Relaxed surfaces of GaGe3 (I-42d)

Miller indices refer to the conventional cell with roughly a = 5.7 Å, c = 11.3 Å. A slab's termination, or an adsorbate's site, needn't be the most stable one. Unless it was free, the lattice is the bulk crystal's, which may come from another functional.

A (001) slab (12 Ga and 36 Ge atoms), relaxed in r2SCAN+rVV10 with the first 16 atoms held:
48
Lattice="8.0252 0 0 0 8.0252 0 0 0 29.5021" pbc="T T F"
Ge 2.004 0.002 12.629
Ge 2.009 4.01 12.629
Ge 6.017 4.015 12.629
Ge 6.021 8.023 12.629
Ge 2.006 2.006 14.044
Ga 6.019 2.006 14.044
Ga 2.006 6.019 14.044
Ge 6.019 6.019 14.044
Ge 0.002 2.009 15.458
Ge 4.01 2.004 15.458
Ge 4.015 6.021 15.458
Ge 8.023 6.017 15.458
Ga 0 0 16.873
Ge 4.013 0 16.873
Ge 0 4.013 16.873
Ga 4.013 4.013 16.873
Ge 1.151 0.933 7.319
Ge 5.165 4.945 7.312
Ge 6.726 0.829 7.415
Ge 2.716 4.84 7.423
Ge 5.751 2.781 8.426
Ge 1.739 6.793 8.429
Ga 2.115 2.785 8.568
Ga 6.128 6.799 8.562
Ge 7.92 1.943 9.601
Ge 3.913 5.956 9.599
Ge 3.986 2.051 9.886
Ge 7.995 6.064 9.884
Ga 4.027 0.034 11.213
Ga 0.014 4.048 11.212
Ge 8.021 0.046 11.253
Ge 4.009 4.058 11.252
Ge 2.022 0.021 18.259
Ge 1.99 3.972 18.259
Ge 6.018 4.034 18.277
Ge 6.02 8.003 18.277
Ge 6.019 2.006 19.655
Ge 2.005 6.009 19.669
Ga 6.022 6.019 19.694
Ga 2.006 1.997 19.785
Ge 4.07 5.943 21.115
Ge 7.968 6.095 21.122
Ge 4.159 2.018 21.202
Ge 7.88 1.994 21.201
Ga 0.81 4.033 21.981
Ga 3.202 8.005 21.982
Ge 0.755 0.051 22.165
Ge 3.257 3.963 22.161

A (113) slab (16 Ga and 48 Ge atoms), relaxed in r2SCAN+rVV10 with the first 24 atoms held:
64
Lattice="8.0252 0 0 4.0126 16.5228 0 0 0 25.2794" pbc="T T F"
Ge 4.013 7.753 10.751
Ga 8.025 7.753 10.751
Ge 6.017 13.585 11.093
Ge 10.034 13.582 11.096
Ga 6.019 11.152 11.438
Ge 10.032 11.152 11.438
Ge 4.015 0.462 11.78
Ge 8.023 0.459 11.783
Ge 4.013 14.552 12.125
Ga 8.025 14.552 12.125
Ge 2.004 3.862 12.467
Ge 6.021 3.858 12.47
Ga 2.006 1.429 12.812
Ge 6.019 1.429 12.812
Ge 4.015 7.262 13.154
Ge 8.023 7.258 13.157
Ga 4.013 4.829 13.499
Ge 8.025 4.829 13.499
Ge 6.021 10.658 13.845
Ge 10.029 10.661 13.841
Ga 2.006 8.229 14.187
Ge 6.019 8.229 14.187
Ge 4.015 14.061 14.529
Ge 8.023 14.058 14.532
Ge 6.314 7.708 7.204
Ga 4.537 9.377 7.522
Ge 8.05 9.418 7.858
Ge 2.291 8.395 8.037
Ge 4.045 11.694 8.077
Ge 8.099 11.8 8.238
Ge 6.021 13.089 8.537
Ga 10.128 13.115 8.534
Ge 10.122 15.522 8.703
Ge 6.014 15.467 8.974
Ge 4.08 0.271 9.277
Ga 8.033 0.394 9.284
Ge 7.983 2.851 9.408
Ge 4.116 2.738 9.556
Ge 6.029 6.809 9.57
Ge 2.005 6.634 9.773
Ge 2.031 4.06 9.995
Ga 6.057 4.297 9.995
Ge 3.98 10.248 10.285
Ge 8.022 10.248 10.377
Ge 8.025 11.62 14.843
Ga 4.006 11.594 14.899
Ge 1.983 0.83 15.33
Ge 6.021 0.927 15.292
Ga 10.026 14.995 15.528
Ge 6.023 14.897 15.643
Ge 3.966 2.052 15.868
Ga 8.044 2.118 15.872
Ge 4.03 4.468 16.004
Ge 8.053 4.539 15.993
Ge 2.056 5.669 16.617
Ga 6.017 5.695 16.575
Ge 2.013 8.07 16.725
Ge 6.006 8.104 16.71
Ge 4 9.339 17.194
Ga 8.03 9.293 17.232
Ga 6.063 12.994 17.248
Ge 10.082 13.1 17.276
Ge 8.116 11.679 17.406
Ge 4.008 11.706 17.578

A (112) slab (8 Ga and 24 Ge atoms), relaxed in r2SCAN+rVV10 with the first 16 atoms held:
32
Lattice="6.9372 0 0 0 8.0252 0 0 0 24.5799" pbc="T T F"
Ge 6.929 0.002 10.247
Ge 3.461 2.004 10.247
Ge 6.932 4.01 10.243
Ge 3.463 6.021 10.243
Ge 4.616 0 11.063
Ge 1.148 2.006 11.063
Ga 4.616 4.013 11.063
Ga 1.148 6.019 11.063
Ge 1.142 2.009 13.516
Ge 4.609 4.015 13.52
Ge 1.14 6.017 13.52
Ge 4.611 8.023 13.516
Ga 2.295 0 14.337
Ga 5.764 2.006 14.337
Ge 2.295 4.013 14.337
Ge 5.764 6.019 14.337
Ge 2.363 3.997 7.194
Ge 5.831 6.035 7.194
Ge 2.439 0.027 7.333
Ge 5.908 1.979 7.333
Ga 3.587 2.046 7.724
Ge 0.055 4.039 7.738
Ge 3.524 5.992 7.738
Ga 0.119 7.986 7.724
Ge 2.337 3.984 16.838
Ge 5.805 6.048 16.838
Ge 2.264 0.016 16.878
Ge 5.733 1.991 16.878
Ga 0.002 3.999 17.193
Ga 3.471 6.032 17.193
Ge 6.912 0.028 17.419
Ge 3.443 1.979 17.419

A (111) slab (12 Ga and 36 Ge atoms), relaxed in r2SCAN+rVV10 with the first 18 atoms held:
48
Lattice="8.0252 0 0 -4.0126 12.0082 0 0 0 25.2817" pbc="T T F"
Ge -2.009 9.335 10.748
Ge 2.009 9.333 10.752
Ga 0 10.667 11.223
Ge 4.013 10.667 11.223
Ge 0.002 5.997 11.693
Ge 4.01 5.996 11.697
Ga -2.006 7.33 12.168
Ge 2.006 7.33 12.168
Ge 2.009 2.659 12.643
Ge 6.017 2.66 12.639
Ga 0 3.993 13.114
Ge 4.013 3.993 13.114
Ge -0.002 11.33 13.588
Ge 4.015 11.331 13.584
Ge 2.006 0.656 14.059
Ga 6.019 0.656 14.059
Ge -2.004 7.992 14.534
Ge 2.004 7.994 14.53
Ge -3.139 11.698 7.416
Ge -0.128 11.81 7.373
Ga 2.35 11.823 7.412
Ga 0.853 9.54 8.103
Ge -3.121 9.346 8.264
Ge -1.099 8.099 8.538
Ge 2.792 8.16 8.556
Ge -0.845 5.71 9.289
Ga 3.127 5.802 9.271
Ge 5.132 4.394 9.36
Ge 1.166 4.408 9.458
Ge -0.129 0.63 9.666
Ge 3.838 0.65 9.715
Ga 1.82 2.078 10.267
Ge 5.797 2.067 10.267
Ge -0.014 9.337 15.009
Ga 3.999 9.355 15.029
Ge -0.182 4.692 15.557
Ge 4.165 4.718 15.55
Ga 1.982 5.779 15.568
Ge -2.008 6.224 16.2
Ge 2.005 1.374 16.445
Ge -0.127 2.455 16.52
Ga 4.148 2.465 16.477
Ge 6.035 0.929 16.607
Ga -1.958 11.15 17.308
Ge -0.14 9.53 17.487
Ge 4.326 9.471 17.538
Ge 2.152 10.563 17.524
Ge -1.928 7.658 18.351

A (101) slab (12 Ga and 36 Ge atoms), relaxed in r2SCAN+rVV10:
48
Lattice="5.6747 0 0 0 12.6608 0 0 0 29.1583" pbc="T T F"
Ge 4.786 11.547 7.037
Ga 5.509 9.325 7.922
Ge 0.99 0.351 8.173
Ga 1.9 2.714 8.177
Ge 4.765 6.988 8.359
Ge 0.153 4.742 8.69
Ge 2.957 11.55 8.797
Ge 4.067 3.187 9.465
Ge 1.708 9.521 9.523
Ge 2.996 7.473 10.055
Ge 5.529 1.297 10.203
Ge 1.377 5.701 10.67
Ge 4.221 11.994 10.87
Ga 0.1 10.116 11.345
Ga 2.794 3.807 11.493
Ge 1.358 1.9 12.047
Ge 4.317 8.225 12.005
Ga 2.783 0.025 12.738
Ga 0.032 6.306 12.661
Ge 4.283 4.431 13.316
Ge 1.415 10.738 13.328
Ge 2.873 8.841 13.909
Ge 5.654 2.52 13.973
Ge 4.28 0.597 14.604
Ge 1.443 6.963 14.554
Ge 2.816 5.04 15.185
Ge 0.035 11.379 15.249
Ge 1.445 3.129 15.842
Ge 4.253 9.483 15.831
Ga 5.62 7.535 16.42
Ga 2.869 1.253 16.497
Ge 4.195 5.66 17.111
Ge 1.48 11.996 17.154
Ga 5.632 3.753 17.665
Ga 2.938 10.104 17.813
Ge 1.384 8.226 18.288
Ge 4.215 1.859 18.488
Ge 2.691 6.263 18.955
Ge 0.159 0.087 19.103
Ge 4.545 10.7 19.636
Ge 1.23 4.372 19.693
Ge 0.12 8.671 20.362
Ge 2.99 2.818 20.468
Ge 1.927 0.572 20.799
Ga 4.737 4.846 20.981
Ge 3.827 7.209 20.985
Ga 2.672 10.896 21.236
Ge 1.949 8.674 22.121

A (211) slab (20 Ga and 60 Ge atoms), relaxed in r2SCAN+rVV10 with the first 30 atoms held:
80
Lattice="10.608 0 0 0.0336 13.8744 0 0 0 26.3215" pbc="T T F"
Ga 6.071 4.627 10.997
Ga 6.088 11.564 10.997
Ge 6.82 0.004 11.305
Ge 6.837 6.941 11.305
Ge 2.285 5.784 11.616
Ge 2.302 12.721 11.616
Ge 3.031 1.158 11.923
Ge 3.047 8.095 11.923
Ge 9.09 0.004 12.235
Ge 9.107 6.941 12.235
Ge 9.851 2.315 12.546
Ge 9.868 9.252 12.546
Ga 5.304 1.16 12.854
Ga 5.321 8.098 12.854
Ge 6.068 3.474 13.166
Ge 6.085 10.412 13.166
Ga 1.518 2.317 13.473
Ga 1.535 9.254 13.473
Ge 2.283 4.631 13.781
Ge 2.3 11.568 13.781
Ge 8.34 3.474 14.092
Ge 8.356 10.411 14.092
Ge 9.102 5.786 14.399
Ge 9.119 12.723 14.399
Ge 4.553 4.631 14.711
Ge 4.57 11.568 14.711
Ge 5.297 0.005 15.022
Ge 5.314 6.942 15.022
Ga 0.767 5.788 15.33
Ga 0.784 12.725 15.33
Ge 6.902 11.364 7.015
Ga 4.496 12.202 7.518
Ge 2.034 11.781 7.768
Ge 6.907 4.964 7.891
Ge 8.382 6.895 7.909
Ge 4.654 8.398 7.872
Ge 8.284 13.19 7.887
Ga 0.162 13.449 8.246
Ge 4.552 0.651 8.427
Ga 4.663 6.006 8.413
Ga 10.618 7.463 8.705
Ge 1.063 9.668 8.794
Ge 6.886 1.03 9.067
Ge 0.685 1.794 9.07
Ge 6.794 8.248 9.201
Ge 7.634 10.673 9.328
Ge 7.645 3.321 9.496
Ge 3.042 2.163 9.651
Ge 3.264 9.212 9.765
Ge 3.762 11.66 10.001
Ge 3.739 4.493 10.11
Ga 9.933 3.421 10.329
Ga 9.887 10.457 10.371
Ge 10.601 5.793 10.61
Ge 0.061 12.852 10.689
Ge 1.683 1.137 15.64
Ge 1.604 8.149 15.652
Ga 7.607 13.797 15.979
Ga 7.636 6.906 16.06
Ge 8.238 2.273 16.197
Ge 8.411 9.254 16.281
Ge 3.85 8.076 16.679
Ge 3.914 1.044 16.754
Ge 4.56 3.443 16.856
Ge 4.51 10.435 16.893
Ge 10.447 1.833 17.147
Ge 0.067 9.604 17.108
Ga 6.907 3.898 17.449
Ga 6.902 10.763 17.444
Ge 0.622 4.155 17.462
Ge 0.811 11.882 17.684
Ga 2.905 4.875 17.956
Ge 9.648 5.806 18.222
Ge 0.878 7.516 18.196
Ga 3.265 12.164 18.159
Ge 9.536 13.507 18.216
Ge 7.105 13.022 18.359
Ge 7.291 6.107 18.472
Ge 3.255 7.12 18.919
Ge 4.643 0.165 19.022

A (323) slab (16 Ga and 48 Ge atoms), relaxed in r2SCAN+rVV10 with the first 24 atoms held:
64
Lattice="10.608 0 0 -4.5198 11.8266 0 0 0 25.3772" pbc="T T F"
Ge 2.283 5.63 10.598
Ga 1.518 3.303 10.781
Ge -1.506 6.888 10.96
Ge 8.34 4.564 11.144
Ge 5.314 8.15 11.328
Ge 4.553 5.825 11.508
Ge 1.531 9.413 11.692
Ga 0.767 7.085 11.871
Ge -2.253 10.673 12.051
Ga -3.019 8.346 12.234
Ge 9.085 0.105 12.413
Ge 3.803 9.607 12.597
Ge 5.297 1.366 12.78
Ge 0.017 10.868 12.96
Ge 1.514 2.63 13.144
Ga 0.751 0.302 13.323
Ge 8.338 3.89 13.503
Ga 7.572 1.563 13.686
Ge 4.548 5.148 13.866
Ge 3.786 2.823 14.05
Ge 0.761 6.41 14.233
Ge 0 4.084 14.413
Ge 7.586 7.673 14.597
Ga 6.822 5.345 14.776
Ge 2.484 2.394 6.867
Ge 6.814 7.404 6.975
Ge 3.594 4.516 7.423
Ge -0.179 5.916 7.524
Ga 0.39 3.504 7.675
Ga 5.814 5.445 8.042
Ge 2.121 6.31 8.186
Ge -1.833 7.435 8.515
Ge 3.075 8.475 8.542
Ga 5.474 8.484 8.775
Ge -0.879 9.653 8.876
Ge 5.99 10.839 9.188
Ge 2.974 1.958 9.337
Ga 1.46 10.06 9.267
Ge 6.695 0.484 9.605
Ge -2.312 11.445 9.684
Ge -0.751 3.115 9.888
Ge 9.064 0.78 10.019
Ge 6.07 4.391 10.222
Ga 5.166 2.156 10.43
Ge 3.856 8.742 14.905
Ga 3.035 6.464 15.293
Ge -0.011 10.077 15.299
Ge -0.788 7.781 15.624
Ga 2.331 10.377 15.749
Ge -3.79 11.531 15.715
Ge 6.053 9.252 15.771
Ge 7.618 0.794 16.102
Ga -1.465 11.775 16.168
Ge 3.708 2.23 16.49
Ge 9.882 1.381 16.589
Ge 6.043 2.381 16.852
Ge 0.054 3.641 16.87
Ge 6.808 4.541 17.235
Ga 2.425 4.129 17.309
Ge 6.936 7.874 17.527
Ga -1.551 5.32 17.645
Ge 5.146 6.159 17.77
Ge 2.762 6.484 17.875
Ge -1.206 7.694 18.134
